Relaxed structures: amorphous SiO2/HfO2 with an oxide layer of 75% Ta and 25% Rb

Each slab has the added oxide between SiO2 below and HfO2 above. Learned potentials melted, quenched and relaxed it. DFT then relaxed only its middle, for up to 12 steps.

A slab (Hf24O112Rb2Si24Ta6), relaxed in r2SCAN:
168
Lattice="10.5 0 0 0 10.5 0 0 0 30" pbc="T T F"
O 2.688 8.373 5.356
O 5.634 8.903 5.396
O 8.114 7.74 5.453
O 8.917 5.226 5.688
O 0.233 7.231 5.678
O 9.83 2.774 5.901
O 2.514 5.866 6.026
O 7.098 3.295 6.105
Si 9.237 6.753 6.116
Si 4.132 8.754 6.058
O 1.936 1.716 6.176
Si 1.753 7.309 6.204
Si 7.04 8.724 6.2
O 4.945 4.82 6.347
O 4.581 2.198 6.366
Si 8.638 3.799 6.402
O 7.721 10.191 6.419
Si 0.407 1.832 6.728
O 3.812 10.216 6.666
O 10.269 0.332 6.772
Si 5.612 3.394 6.77
Si 3.354 1.25 6.877
Si 3.883 5.871 6.921
O 4.424 7.41 6.946
Si 8.854 0.055 7.532
O 9.16 6.843 7.739
O 6.888 8.104 7.722
O 1.863 7.658 7.823
O 8.757 3.938 8.028
O 0.353 2.418 8.266
O 3.043 1.366 8.446
O 8.46 1.379 8.382
O 5.71 3.415 8.374
O 3.432 5.638 8.476
Si 8.254 7.881 8.594
O 9.001 9.326 8.576
Si 9.342 2.672 8.86
Si 2.546 6.866 9.101
O 3.551 7.975 9.769
Si 3.182 1.492 10.033
Si 5.64 3.276 9.96
O 7.992 7.502 10.12
O 1.526 6.427 10.298
O 4.22 2.664 10.385
O 6.748 2.274 10.525
O 9.311 2.585 10.462
O 3.662 0.041 10.554
O 5.97 4.706 10.614
O 1.837 1.837 10.883
Si 3.194 9.055 10.931
O 1.562 8.892 11.147
Si 8.073 2.025 11.385
Si 1.067 7.383 11.562
Si 8.388 7.368 11.682
O 7.881 0.474 11.811
O 9.989 7.144 11.789
Si 6.104 5.281 12.109
O 7.463 6.158 12.222
O 3.967 8.669 12.291
O 4.709 6.035 12.367
Si 1.849 2.2 12.463
O 8.318 2.892 12.712
O 8.056 8.598 12.669
O 2.672 3.356 13.029
O 1.858 7.121 12.979
Si 7.791 10.104 13.185
O 1.073 1.126 13.316
O 6.179 4.196 13.307
Ta 3.919 7.228 13.564
Si 7.511 3.534 13.951
O 8.807 0.308 14.2
O 6.537 10.09 14.269
O 5.504 7.644 14.479
O 8.42 4.679 14.629
O 0.161 6.046 14.828
O 0.316 9.18 14.841
O 3.171 8.719 14.913
O 7.037 2.388 14.968
O 10.476 3.124 14.955
Ta 1.265 7.664 15.026
Hf 0.016 1.056 15.052
O 3.092 6.246 15.093
Si 9.939 4.611 15.295
Rb 3.477 2.907 15.645
Rb 8.161 7.251 15.687
Ta 4.964 9.16 15.687
O 4.767 0.432 15.815
Ta 7.231 0.757 15.946
O 8.959 0.901 16.61
O 1.135 1.12 16.645
O 6.685 9.283 16.805
O 9.723 4.876 16.863
O 1.479 7.704 16.869
Hf 3.256 6.31 17.138
O 6.386 1.535 17.401
O 4.66 8.134 17.379
O 2.033 4.878 17.464
O 5.034 5.312 17.624
Hf 0.316 1.203 18.43
O 9.562 2.891 18.547
Hf 0.285 4.621 18.488
O 7.333 6.771 18.686
O 9.987 9.803 18.703
Ta 6.205 8.498 18.752
O 10.252 6.655 18.906
O 2.553 7.024 18.925
O 1.526 2.883 19.033
O 7.367 10.077 19.023
O 1.931 10.232 18.968
Hf 0.888 8.342 19.132
O 6.793 3.375 19.216
Ta 6.025 5.168 19.232
Hf 6.083 1.25 19.294
O 4.988 9.81 19.575
O 5.189 7.076 19.834
O 4.242 1.73 19.856
O 4.447 4.667 20.213
Hf 8.634 3.031 20.345
Hf 2.888 3.163 20.428
O 9.694 4.746 20.376
Hf 8.774 6.662 20.412
Hf 3.188 10.362 20.431
O 9.761 1.299 20.458
Hf 8.824 9.995 20.462
Hf 3.403 6.523 20.582
O 10.021 8.343 20.762
O 7.384 8.352 20.807
O 7.242 1.417 20.935
O 2.042 4.995 20.937
O 7.218 5.219 20.904
O 2.305 8.45 20.911
O 2.069 1.414 21.078
O 3.244 3.195 22.596
O 8.495 3.187 22.599
O 3.25 6.687 22.596
O 8.499 6.69 22.596
O 3.249 10.185 22.599
O 8.498 10.187 22.598
O 0.719 3.188 22.794
O 5.969 3.188 22.793
O 0.725 6.69 22.788
O 5.974 6.689 22.795
O 0.722 10.189 22.794
O 5.973 10.187 22.79
Hf 1.835 1.439 23.083
Hf 7.087 1.438 23.082
Hf 1.838 4.939 23.08
Hf 7.086 4.939 23.082
Hf 1.842 8.439 23.082
Hf 7.091 8.438 23.083
Hf 4.499 3.188 24.18
Hf 9.749 3.187 24.182
Hf 4.503 6.688 24.182
Hf 9.756 6.688 24.178
Hf 4.506 10.187 24.18
Hf 9.753 10.186 24.182
O 0.399 1.437 24.609
O 3.209 1.444 24.551
O 5.649 1.437 24.605
O 8.458 1.439 24.555
O 0.4 4.939 24.603
O 3.206 4.941 24.557
O 5.648 4.937 24.607
O 8.459 4.941 24.553
O 0.406 8.437 24.605
O 3.215 8.438 24.556
O 5.655 8.44 24.608
O 8.465 8.44 24.556

A slab (Hf24O112Rb2Si24Ta6), relaxed in r2SCAN:
168
Lattice="10.5 0 0 0 10.5 0 0 0 30" pbc="T T F"
O 8.064 9.692 5.288
O 6.904 7.275 5.529
O 8.141 2.042 5.729
O 1.685 6.778 5.799
O 9.667 7.594 5.803
O 1.143 9.414 5.793
O 4.306 6.373 5.925
Si 8.178 8.204 5.993
O 1.596 1.596 6.107
O 2.412 4.269 6.167
Si 8.206 0.493 6.283
Si 0.683 7.931 6.327
O 10.346 3.455 6.481
Si 2.838 5.842 6.452
Si 5.647 7.048 6.581
Si 0.858 0.258 6.675
Si 1.409 3.101 6.74
O 9.749 0.4 6.797
Si 8.802 3.103 6.806
O 8.108 4.556 6.981
O 5.395 8.51 7.311
O 6.993 0.261 7.378
O 7.948 8.412 7.614
O 6.148 6.028 7.729
O 2.857 6.079 8.046
O 0.767 7.976 7.957
Si 6.639 9.309 8.046
O 8.52 2.298 8.202
O 1.36 10.481 8.197
O 1.627 2.932 8.327
Si 7.375 5.182 8.298
Si 0.899 9.18 9.048
O 6.852 3.969 9.232
O 8.304 6.047 9.307
Si 7.638 2.559 9.54
Si 3.305 5.732 9.544
O 6.414 9.405 9.623
O 9.913 9.435 9.705
O 3.284 4.139 9.844
Si 1.939 3.218 9.867
O 4.745 6.355 9.947
O 6.341 1.719 10.046
O 1.933 9.017 10.275
O 0.681 4.009 10.494
O 2.211 6.386 10.538
O 8.75 2.28 10.711
O 2.127 1.929 10.817
Si 8.325 6.165 10.93
Si 9.467 9.01 11.202
Si 6.421 9.434 11.241
O 9.257 7.429 11.262
O 6.811 6.074 11.55
Si 5.281 6.637 11.454
Si 5.902 1.779 11.623
O 9.163 5.048 11.689
O 5.496 8.214 11.733
O 7.995 9.501 11.7
O 4.401 2.228 11.917
Si 1.771 9.25 11.886
O 5.849 0.211 12.01
Si 0.103 4.374 11.957
Si 2.422 6.37 12.144
Si 2.935 1.572 12.188
O 0.176 9.513 12.167
O 2.73 10.461 12.344
Si 8.634 2.311 12.357
O 4.043 6.074 12.406
O 7 2.668 12.458
O 1.32 5.259 12.686
O 2.145 7.876 12.67
O 10 3.11 12.792
O 8.717 0.999 13.286
O 2.467 2.262 13.56
Ta 8.007 10.127 14.439
O 6.289 9.436 14.462
O 9.101 8.661 14.645
O 0.37 6.754 14.977
O 0.752 3.632 15.096
Ta 2.708 2.923 15.358
O 4.607 2.939 15.448
O 3.763 10.187 15.807
Ta 0.969 5.25 15.911
Ta 0.112 8.465 15.999
O 0.494 10.292 15.987
O 7.74 0.247 16.115
O 7.488 3.387 16.075
O 2.779 4.771 16.091
Hf 5.591 10.024 16.331
Rb 7.533 6.38 16.437
O 2.237 1.783 16.673
O 1.835 8.246 16.735
Ta 5.938 3.152 16.872
Hf 2.293 10.224 17.126
O 5.539 1.273 17.37
O 10.373 5.116 17.362
Rb 9.715 1.947 17.46
O 5.466 4.851 17.478
O 9.628 8.172 17.536
O 5.371 8.458 17.484
O 3.563 10.459 18.773
O 6.521 2.988 19.025
O 1.072 9.898 18.962
O 1.38 3.272 19.126
O 4.06 3.124 19.208
O 4.127 6.603 19.224
O 1.405 6.666 19.177
O 6.591 6.784 19.186
O 6.217 10.033 19.345
Hf 0.242 4.85 19.378
Hf 0.029 8.185 19.421
Ta 5.245 8.221 19.381
Hf 5.029 1.329 19.454
Hf 5.175 4.838 19.497
O 9.086 3.907 19.757
O 9.479 6.425 19.923
O 8.719 1.228 20.264
O 8.851 8.684 20.482
O 3.733 8.558 20.622
Hf 2.306 10.266 20.611
Hf 7.748 2.932 20.662
Hf 2.528 3.07 20.697
Hf 2.666 6.664 20.729
Hf 7.779 6.765 20.768
Hf 7.637 10.223 20.772
O 3.668 1.296 20.933
O 3.722 4.883 20.963
O 6.629 4.904 21.074
O 1.202 1.379 21.219
O 6.295 1.395 21.199
O 1.195 4.931 21.212
O 6.362 8.308 21.184
O 1.187 8.397 21.173
O 2.333 3.145 22.837
O 7.588 3.142 22.845
O 2.337 6.641 22.837
O 7.588 6.635 22.842
O 2.333 10.138 22.836
O 7.582 10.144 22.844
O 5.058 3.141 23.03
O 10.309 3.145 23.041
O 5.061 6.641 23.038
O 10.309 6.645 23.034
O 5.057 10.144 23.039
O 10.303 10.141 23.028
Hf 0.918 1.391 23.317
Hf 6.173 1.393 23.328
Hf 0.924 4.895 23.322
Hf 6.175 4.89 23.325
Hf 0.922 8.395 23.318
Hf 6.171 8.392 23.325
Hf 3.585 3.141 24.421
Hf 8.836 3.142 24.431
Hf 3.585 6.64 24.424
Hf 8.838 6.641 24.426
Hf 3.582 10.141 24.423
Hf 8.836 10.14 24.425
O 2.286 1.391 24.789
O 4.727 1.396 24.849
O 7.539 1.395 24.804
O 9.981 1.387 24.845
O 2.287 4.896 24.799
O 4.729 4.887 24.844
O 7.539 4.891 24.803
O 9.983 4.896 24.85
O 2.289 8.393 24.794
O 4.731 8.39 24.849
O 7.542 8.391 24.795
O 9.984 8.394 24.846

A slab (Hf24O112Rb2Si24Ta6), relaxed in r2SCAN:
168
Lattice="10.5 0 0 0 10.5 0 0 0 30" pbc="T T F"
O 3.106 8.949 5.41
O 0.48 10.253 5.439
O 5.95 8.423 5.562
O 4.925 0.256 5.891
O 8.492 9.428 5.998
O 8.967 1.576 6.14
Si 4.584 9.181 6.088
Si 1.683 9.349 6.133
O 7.892 6.78 6.237
Si 9.61 0.079 6.318
Si 7.364 8.308 6.406
O 0.907 7.991 6.527
O 6.48 2.259 6.654
O 8.209 4.13 6.83
O 10.202 5.732 6.949
Si 5.309 1.259 7.095
Si 8.014 2.541 7.062
Si 8.597 5.654 7.18
O 2.145 10.183 7.445
O 3.987 2.076 7.464
Si 0.682 6.831 7.605
O 4.511 8.769 7.682
O 10.131 0.107 7.875
O 2.105 6.207 7.977
O 7.072 8.589 7.989
Si 1.116 0.447 8.438
O 5.833 0.377 8.358
O 1.533 2.036 8.424
O 8.243 2.182 8.634
Si 5.747 9.278 8.628
Si 3.064 2.583 8.662
O 3.358 4.165 8.729
O 8.265 6.064 8.73
O 0.012 7.313 9.01
Si 2.675 5.5 9.296
Si 9.3 6.612 9.874
O 1.418 10.461 9.912
Si 8.138 1.489 10.111
O 3.569 2.138 10.122
O 1.426 4.987 10.233
O 3.637 6.446 10.242
O 5.596 8.909 10.178
O 7.723 10.407 10.347
O 9.633 1.611 10.709
O 9.233 5.322 10.909
O 9.028 7.852 10.867
O 7.029 2.297 11.018
O 2.663 8.723 11.161
Si 6.605 9.601 11.254
Si 2.102 10.197 11.342
Si 3.18 7.285 11.612
Si 3.188 2.34 11.723
O 1.408 2.361 11.725
Rb 5.874 5.172 11.76
Si 1.671 4.88 11.859
O 3.155 0.668 12.049
Si 0.098 1.495 12
O 3.015 4.021 12.094
O 5.862 0.174 12.164
O 1.94 6.449 12.224
Si 6.138 1.749 12.302
O 7.08 8.436 12.274
O 0.714 10.441 12.257
O 4.754 2.519 12.446
Si 8.626 7.991 12.438
Si 9.36 5.133 12.535
O 0.36 4.613 12.783
O 4.287 7.359 12.786
O 8.87 6.554 13.149
O 9.683 1.804 13.287
O 8.39 4.069 13.265
O 9.395 9.095 13.275
O 7.03 1.966 13.643
O 2.192 8.67 13.906
Si 8.482 2.607 14.023
Ta 0.546 9.456 14.236
Ta 3.609 7.517 14.709
O 0.944 0.578 14.917
O 2.594 6.046 15.019
O 5.39 6.86 15.247
O 2.118 3.191 15.266
O 8.634 2.588 15.615
O 10.481 8.484 15.708
Rb 5.363 2.486 15.896
O 3.545 8.459 16.3
Ta 2.073 4.666 16.364
O 8.084 7.354 16.372
O 3.414 0.681 16.472
Hf 1.672 1.55 16.534
O 0.35 5.714 16.618
Ta 6.371 6.82 16.842
O 7.487 0.314 16.935
O 3.817 4.614 17.036
O 6.92 5.014 17.022
Ta 9.937 7.31 17.157
O 10.376 0.924 17.272
Ta 8.556 1.726 17.46
O 1.294 3.336 17.599
O 5.855 8.398 17.919
Hf 3.754 9.773 17.873
O 0.928 8.031 18.168
O 6.905 2.446 18.384
O 2 0.272 18.527
O 9.103 3.471 18.485
O 8.963 8.64 18.486
O 5.262 0.318 18.573
O 9.147 6.077 18.594
O 2.059 5.621 18.725
O 5.503 6.087 18.658
Hf 7.311 4.447 18.91
Hf 7.148 9.945 18.861
Hf 0.248 4.514 19.025
Hf 0.048 10.009 19.007
O 8.824 0.612 19.087
Hf 3.947 4.662 19.074
O 3.53 2.732 19.224
O 3.566 8.374 19.578
O 5.647 3.846 19.945
Hf 5.391 1.791 20.092
Hf 1.812 7.24 20.097
Hf 2.037 1.689 20.24
Hf 5.306 7.425 20.168
O 0.923 3.307 20.297
Hf 8.916 7.309 20.263
O 7.103 8.362 20.268
O 0.195 8.459 20.473
O 0.448 0.529 20.634
O 6.846 0.516 20.588
O 7.452 5.769 20.579
O 0.206 5.924 20.608
O 3.763 0.698 20.742
O 3.741 5.999 20.652
O 1.98 1.837 22.3
O 5.481 1.837 22.304
O 8.981 1.838 22.304
O 1.982 7.089 22.309
O 5.481 7.085 22.307
O 8.985 7.089 22.306
O 1.984 4.561 22.499
O 5.483 4.558 22.5
O 8.984 4.562 22.504
O 1.984 9.81 22.502
O 5.484 9.808 22.498
O 8.983 9.81 22.5
Hf 0.232 0.424 22.785
Hf 3.735 0.422 22.784
Hf 7.235 0.424 22.787
Hf 0.234 5.676 22.791
Hf 3.734 5.675 22.789
Hf 7.234 5.673 22.788
Hf 1.984 3.086 23.886
Hf 5.483 3.086 23.89
Hf 8.983 3.086 23.89
Hf 1.982 8.339 23.894
Hf 5.483 8.337 23.89
Hf 8.983 8.338 23.891
O 0.233 1.791 24.257
O 3.733 1.791 24.255
O 7.234 1.79 24.261
O 0.236 4.232 24.314
O 3.733 4.232 24.314
O 7.232 4.232 24.316
O 0.232 7.043 24.265
O 3.735 7.041 24.262
O 7.234 7.042 24.26
O 0.232 9.485 24.314
O 3.734 9.483 24.314
O 7.231 9.483 24.315

A slab (Hf24O112Rb2Si24Ta6), relaxed in r2SCAN:
168
Lattice="10.5 0 0 0 10.5 0 0 0 30" pbc="T T F"
O 5.563 3.87 5.386
O 8.309 4.967 5.4
O 2.836 3.386 5.62
O 0.028 6.51 5.659
O 0.514 9.245 5.775
O 0.252 3.848 5.883
O 1.137 1.319 6.077
Si 7.028 4.199 6.087
Si 9.777 5.136 6.121
O 6.629 0.207 6.28
O 9.182 0.542 6.299
O 7.637 2.713 6.296
Si 4.324 3.213 6.262
O 4.456 1.588 6.39
Si 1.472 2.885 6.356
O 4.326 9.26 6.439
Si 0.607 7.782 6.489
Si 0.201 0.11 6.61
Si 5.103 0.162 6.832
Si 7.81 1.194 6.795
O 2.194 7.564 6.807
O 6.644 5.121 7.382
Si 3.623 8.075 7.378
O 4.559 6.758 7.591
O 4.365 4.037 7.684
O 9.522 5.233 7.709
O 10.154 7.907 7.813
O 1.792 2.909 7.948
Si 5.218 5.362 8.15
O 0.399 10.289 8.232
O 5.194 0.178 8.439
O 7.838 1.337 8.397
O 3.38 8.829 8.803
Si 10.381 8.952 9.045
Si 9.277 4.734 9.22
Si 1.587 3.507 9.469
O 7.997 3.754 9.515
Si 4.049 10.118 9.453
O 0.036 3.838 9.582
O 2.774 0.579 9.653
O 5.631 5.674 9.696
O 9.038 9.567 9.671
Si 7.804 2.153 9.794
O 2.488 4.815 9.886
O 9.34 6.008 10.214
O 0.546 8.09 10.242
O 9.082 1.625 10.649
O 6.566 1.742 10.758
O 1.716 2.511 10.751
Si 9.373 0.066 10.915
O 4.607 9.692 10.889
Si 1.906 0.936 10.97
Si 5.488 6.451 11.148
Si 10.315 6.923 11.145
O 0.49 0.142 11.213
O 3.848 6.768 11.152
Si 2.655 5.64 11.317
O 6.624 7.632 11.46
O 1.137 6.148 11.725
O 8.371 9.892 11.97
O 2.814 0.599 12.258
O 5.729 5.38 12.337
O 9.238 7.486 12.255
Si 6.223 1.669 12.386
O 5.1 2.832 12.435
Si 7.827 8.387 12.363
Si 4.097 10.1 12.377
O 3.191 4.653 12.496
O 5.4 0.347 12.957
Si 4.712 4.285 12.99
O 3.702 8.874 13.303
O 7.451 1.587 13.393
Rb 9.991 2.586 13.573
O 7.321 8.745 13.857
O 4.905 4.236 14.572
O 1.86 7.122 14.9
Ta 7.295 10.482 14.952
Ta 3.117 8.456 15.095
O 8.984 0.256 15.202
O 4.844 7.457 15.279
O 2.32 10.096 15.501
O 6.08 1.487 15.64
O 3.379 2.292 15.793
Rb 8.417 6.843 15.778
Ta 5.043 2.947 16.038
O 0.249 2.454 16.119
O 0.158 5.161 16.453
Hf 1.75 1.288 16.609
O 6.239 5.085 16.601
O 6.948 9.503 16.589
O 3.335 5.309 16.737
Ta 4.893 6.391 16.839
Ta 1.408 6.46 16.761
O 0.308 7.889 17.13
O 3.123 7.967 17.056
O 8.082 3.005 17.414
Hf 9.983 3.522 17.66
O 4.992 3.029 17.951
O 0.533 0.539 18.051
O 5.425 7.801 18.14
O 2.944 0.66 18.18
O 1.7 2.979 18.276
O 8.494 7.994 18.375
O 8.698 5.21 18.503
O 8.472 0.037 18.614
Hf 6.938 4.185 18.568
O 1.784 5.9 18.583
Ta 7.004 9.287 18.605
Hf 10.242 9.276 18.644
O 5.339 10.404 18.638
O 5.014 5.387 18.734
Hf 3.559 9.271 18.713
Hf 3.232 4.23 18.913
O 1.657 8.888 19.177
O 9.98 2.703 19.542
Hf 1.683 1.332 19.75
O 6.846 2.634 19.89
Hf 8.746 6.586 20.014
Hf 5.13 1.398 20.057
Hf 8.611 1.412 20.128
O 3.454 2.646 20.139
Hf 5.266 6.784 20.174
O 3.605 7.886 20.2
O 6.833 8.069 20.183
Hf 1.546 7.052 20.252
O 10.201 8.013 20.258
O 3.402 0.114 20.518
O 10.399 0.229 20.499
O 6.944 5.408 20.459
O 6.859 0.164 20.576
O 3.293 5.371 20.586
O 10.451 5.578 20.59
O 1.64 1.314 22.183
O 5.145 1.312 22.182
O 8.643 1.315 22.183
O 1.649 6.564 22.197
O 5.148 6.563 22.197
O 8.651 6.569 22.203
O 1.644 4.037 22.388
O 5.147 4.037 22.385
O 8.646 4.041 22.391
O 1.649 9.284 22.38
O 5.147 9.282 22.381
O 8.648 9.287 22.389
Hf 3.397 5.152 22.677
Hf 6.896 5.155 22.682
Hf 10.397 5.155 22.684
Hf 3.398 10.401 22.663
Hf 6.896 10.4 22.667
Hf 10.399 10.403 22.665
Hf 1.643 2.562 23.771
Hf 5.145 2.562 23.77
Hf 8.644 2.562 23.772
Hf 1.65 7.818 23.778
Hf 5.147 7.816 23.779
Hf 8.65 7.819 23.785
O 3.395 1.269 24.134
O 6.893 1.268 24.139
O 10.392 1.268 24.14
O 3.394 3.71 24.2
O 6.893 3.71 24.204
O 10.394 3.709 24.206
O 3.4 6.521 24.151
O 6.898 6.521 24.157
O 10.405 6.522 24.16
O 3.398 8.966 24.199
O 6.896 8.964 24.2
O 10.402 8.965 24.199

A slab (Hf24O112Rb2Si24Ta6), relaxed in r2SCAN:
168
Lattice="10.5 0 0 0 10.5 0 0 0 30" pbc="T T F"
O 8.124 0.929 5.385
O 7.974 6.078 5.529
O 9.106 3.44 5.586
O 7.489 8.835 5.603
O 5.513 0.102 5.699
O 0.269 1.223 5.657
Si 9.298 1.867 6.024
Si 7.098 10.354 6.047
O 2.879 0.58 6.198
O 4.642 2.486 6.29
Si 8.251 4.642 6.308
O 5.643 7.14 6.323
Si 7.268 7.373 6.283
O 6.774 4.021 6.508
O 4.247 4.987 6.545
O 1.047 9.253 6.462
Si 1.318 0.357 6.578
Si 4.408 0.924 6.582
O 2.831 7.26 6.642
Si 5.257 3.793 6.977
Si 4.265 6.544 6.965
Si 1.547 7.996 7.368
O 9.171 1.807 7.644
O 7.22 0.104 7.659
O 9.016 5.047 7.697
O 0.276 7.023 7.651
O 8.074 7.434 7.716
O 1.049 0.831 8.115
O 4.71 0.629 8.172
Si 9.333 6.546 8.271
O 5.75 8.758 8.476
O 5.366 3.629 8.589
O 4.401 6.579 8.587
Si 6.03 10.327 8.713
Si 10.263 1.562 8.796
O 2.059 8.61 8.776
O 2.837 3.448 9.149
O 0.165 3.073 9.208
Si 5.161 7.65 9.545
Si 4.307 3.607 9.801
O 9.517 6.666 9.87
O 9.717 0.675 10.046
Si 1.491 3.388 10.055
O 6.366 0.12 10.258
Si 2.464 8.692 10.31
O 3.998 8.244 10.514
O 6.322 7.15 10.591
O 4.384 4.927 10.749
O 4.557 2.326 10.757
O 1.268 4.729 10.875
O 2.356 10.175 10.896
O 1.393 7.711 10.982
O 1.615 2.175 11.078
Si 10.317 7.383 11.108
O 9.565 8.8 11.345
Si 9.588 10.418 11.498
Si 1.848 0.831 11.895
Si 6.562 10.491 11.882
Rb 7.971 4.114 12.01
O 8.147 0.311 12.139
Si 6.311 7.393 12.241
Si 4.107 5.181 12.35
O 10.389 6.28 12.286
O 0.37 0.361 12.42
Si 4.41 2.117 12.369
Si 1.156 5.234 12.431
O 6.098 9.015 12.388
O 5.687 1.128 12.657
O 2.663 5.809 12.719
O 5.181 6.327 12.789
O 3.109 1.22 12.863
O 4.191 3.641 12.934
O 7.625 7.005 13.108
O 0.809 4.121 13.494
O 6.226 3.249 14.357
O 8.845 3.415 14.401
O 10.079 6.816 14.768
Ta 8.271 7.159 15.019
O 7.711 9.013 14.996
O 0.861 1.699 15.25
Hf 0.078 3.494 15.277
O 7.525 5.562 15.623
Ta 7.372 3.461 15.659
Rb 4.442 1.112 15.954
O 7.36 1.361 16.056
O 0.921 5.01 16.32
Ta 7.858 10.164 16.541
O 9.777 10.379 16.528
Ta 0.4 6.736 16.6
O 1.985 7.599 16.807
O 9.084 7.75 16.842
Ta 0.913 0.856 16.933
O 9.243 3.313 16.983
O 2.232 10.103 17
O 5.998 3.506 17.129
O 6.218 9.366 17.199
O 2.229 2.34 17.417
O 0.062 6.643 18.494
Hf 2.517 8.597 18.522
O 0.068 1.48 18.584
O 4.238 7.397 18.627
O 8.163 10.07 18.62
O 4.15 4.661 18.819
O 4.057 9.909 18.834
O 7.612 4.684 18.892
Ta 5.921 3.6 18.972
O 7.494 7.5 18.983
Hf 9.348 8.311 19.049
Hf 5.77 8.606 19.008
O 0.627 9.384 18.964
Hf 9.31 3.22 19.064
Hf 2.571 3.295 19.069
O 0.672 4.121 19.08
O 7.257 2.192 19.312
O 4.57 2.236 19.46
O 2.196 7.068 20.061
Hf 0.559 0.462 20.337
O 2.202 1.753 20.32
Hf 0.585 5.748 20.343
Hf 4.017 6.078 20.304
Hf 3.928 0.573 20.414
Hf 7.821 0.58 20.368
Hf 7.563 6.031 20.422
O 9.406 7.055 20.641
O 9.421 1.792 20.656
O 5.74 7.137 20.665
O 5.92 10.07 20.657
O 9.304 4.532 20.799
O 5.872 4.552 20.787
O 9.335 9.701 20.824
O 2.356 9.795 20.841
O 2.427 4.623 20.852
O 0.604 0.449 22.483
O 4.103 0.456 22.479
O 7.603 0.456 22.481
O 0.607 5.699 22.487
O 4.104 5.708 22.484
O 7.603 5.709 22.487
O 0.606 3.173 22.677
O 4.104 3.181 22.68
O 7.607 3.183 22.675
O 0.604 8.423 22.668
O 4.105 8.43 22.682
O 7.603 8.43 22.68
Hf 2.354 4.295 22.969
Hf 5.856 4.299 22.965
Hf 9.358 4.297 22.968
Hf 2.353 9.543 22.961
Hf 5.854 9.547 22.967
Hf 9.355 9.546 22.962
Hf 0.604 1.706 24.068
Hf 4.103 1.708 24.065
Hf 7.604 1.712 24.064
Hf 0.604 6.961 24.066
Hf 4.104 6.958 24.071
Hf 7.604 6.962 24.071
O 2.353 0.413 24.433
O 5.851 0.418 24.436
O 9.353 0.416 24.435
O 2.357 5.666 24.441
O 5.852 5.668 24.439
O 9.354 5.668 24.44
O 2.352 2.855 24.497
O 5.857 2.859 24.489
O 9.354 2.858 24.494
O 2.349 8.108 24.492
O 5.854 8.11 24.499
O 9.358 8.11 24.491
